Relaxed surfaces of CaAu (Pnma)

Miller indices refer to the conventional cell with roughly a = 7.5 Å, b = 4.6 Å, c = 5.9 Å. A slab's termination, or an adsorbate's site, needn't be the most stable one. Unless it was free, the lattice is the bulk crystal's, which may come from another functional.

A (210) slab (16 Au and 16 Ca atoms), relaxed in r2SCAN:
32
Lattice="5.859 0 0 0 11.8276 0 0 0 24.6954" pbc="T T F"
Au 5.031 1.676 7.687
Ca 4.99 4.749 7.718
Au 3.757 7.59 7.687
Ca 3.799 10.663 7.718
Ca 2.134 2.313 8.347
Ca 0.795 8.227 8.347
Au 2.024 5.419 8.503
Au 0.906 11.332 8.503
Au 3.756 4.038 10.393
Au 5.032 9.952 10.393
Ca 5.075 1.223 10.606
Ca 3.713 7.137 10.606
Ca 0.791 4.71 11.205
Ca 2.139 10.624 11.205
Au 2.108 1.889 11.377
Au 0.822 7.803 11.377
Au 3.751 0.502 13.319
Au 5.037 6.416 13.319
Ca 3.72 3.594 13.49
Ca 5.068 9.508 13.49
Ca 0.783 1.168 14.09
Ca 2.146 7.082 14.09
Au 0.827 4.267 14.302
Au 2.103 10.181 14.302
Au 4.953 2.886 16.192
Au 3.835 8.8 16.192
Ca 3.725 0.078 16.348
Ca 5.064 5.991 16.348
Au 0.828 0.715 17.008
Ca 2.06 3.556 16.977
Au 2.102 6.628 17.008
Ca 0.869 9.47 16.977

A (101) slab (12 Au and 12 Ca atoms), relaxed in r2SCAN:
24
Lattice="4.5781 0 0 0 9.5071 0 0 0 28.4539" pbc="T T F"
Ca 1.145 6.82 7.706
Ca 1.145 3.026 8.762
Au 3.434 5.177 8.773
Au 1.145 9.415 9.238
Au 3.434 1.456 10.047
Au 1.145 5.658 10.471
Ca 3.434 7.827 10.45
Ca 3.434 4.003 11.7
Ca 1.145 0.914 12.112
Ca 1.145 6.654 13.372
Au 3.434 8.748 13.393
Au 1.145 3.533 13.753
Au 3.434 5.014 14.701
Ca 3.434 1.892 15.082
Au 1.145 9.306 15.061
Ca 3.434 7.633 16.342
Ca 1.145 4.544 16.753
Ca 1.145 0.719 18.003
Au 3.434 2.888 17.983
Au 1.145 7.091 18.407
Au 3.434 8.638 19.215
Au 1.145 3.37 19.681
Ca 3.434 5.52 19.692
Ca 3.434 1.727 20.748

A (001) slab (12 Au and 12 Ca atoms), relaxed in r2SCAN:
24
Lattice="4.5781 0 0 0 7.4871 0 0 0 30.9972" pbc="T T F"
Ca 3.434 5.093 7.587
Au 1.145 7.083 7.743
Ca 3.434 1.376 8.787
Au 1.145 3.476 8.816
Au 3.434 4.024 10.48
Ca 1.145 6.125 10.484
Au 3.434 0.325 11.709
Ca 1.145 2.393 11.763
Ca 3.434 5.118 13.37
Au 1.145 7.202 13.409
Ca 3.434 1.358 14.691
Au 1.145 3.454 14.663
Au 3.434 4.033 16.334
Ca 1.145 6.129 16.306
Au 3.434 0.285 17.588
Ca 1.145 2.369 17.628
Ca 3.434 5.095 19.234
Au 1.145 7.162 19.289
Ca 3.434 1.362 20.513
Au 1.145 3.463 20.517
Au 3.434 4.011 22.181
Ca 1.145 6.111 22.21
Au 3.434 0.404 23.255
Ca 1.145 2.394 23.41

A (102) slab (16 Au and 16 Ca atoms), relaxed in r2SCAN:
32
Lattice="4.5781 0 0 0 16.0796 0 0 0 24.5437" pbc="T T F"
Au 1.145 14.14 7.767
Au 1.145 10.255 7.894
Ca 1.145 4.942 7.989
Ca 1.145 1.096 8.135
Ca 3.434 12.275 8.222
Ca 3.434 8.273 8.41
Au 3.434 3.091 8.694
Au 3.434 15.348 8.971
Au 1.145 7.137 10.082
Au 1.145 3.157 10.48
Ca 1.145 14.244 10.723
Ca 1.145 10.283 10.794
Ca 3.434 5.224 10.977
Ca 3.434 1.259 11.259
Au 3.434 12.286 11.359
Au 3.434 8.317 11.496
Au 1.145 0.222 13.048
Au 1.145 12.333 13.185
Ca 1.145 7.28 13.285
Ca 1.145 3.316 13.566
Ca 3.434 14.336 13.75
Ca 3.434 10.375 13.821
Au 3.434 5.382 14.064
Au 3.434 1.402 14.462
Au 1.145 9.271 15.573
Au 1.145 5.448 15.85
Ca 1.145 0.267 16.134
Ca 1.145 12.344 16.322
Ca 3.434 7.443 16.408
Ca 3.434 3.597 16.554
Au 3.434 14.364 16.649
Au 3.434 10.479 16.776
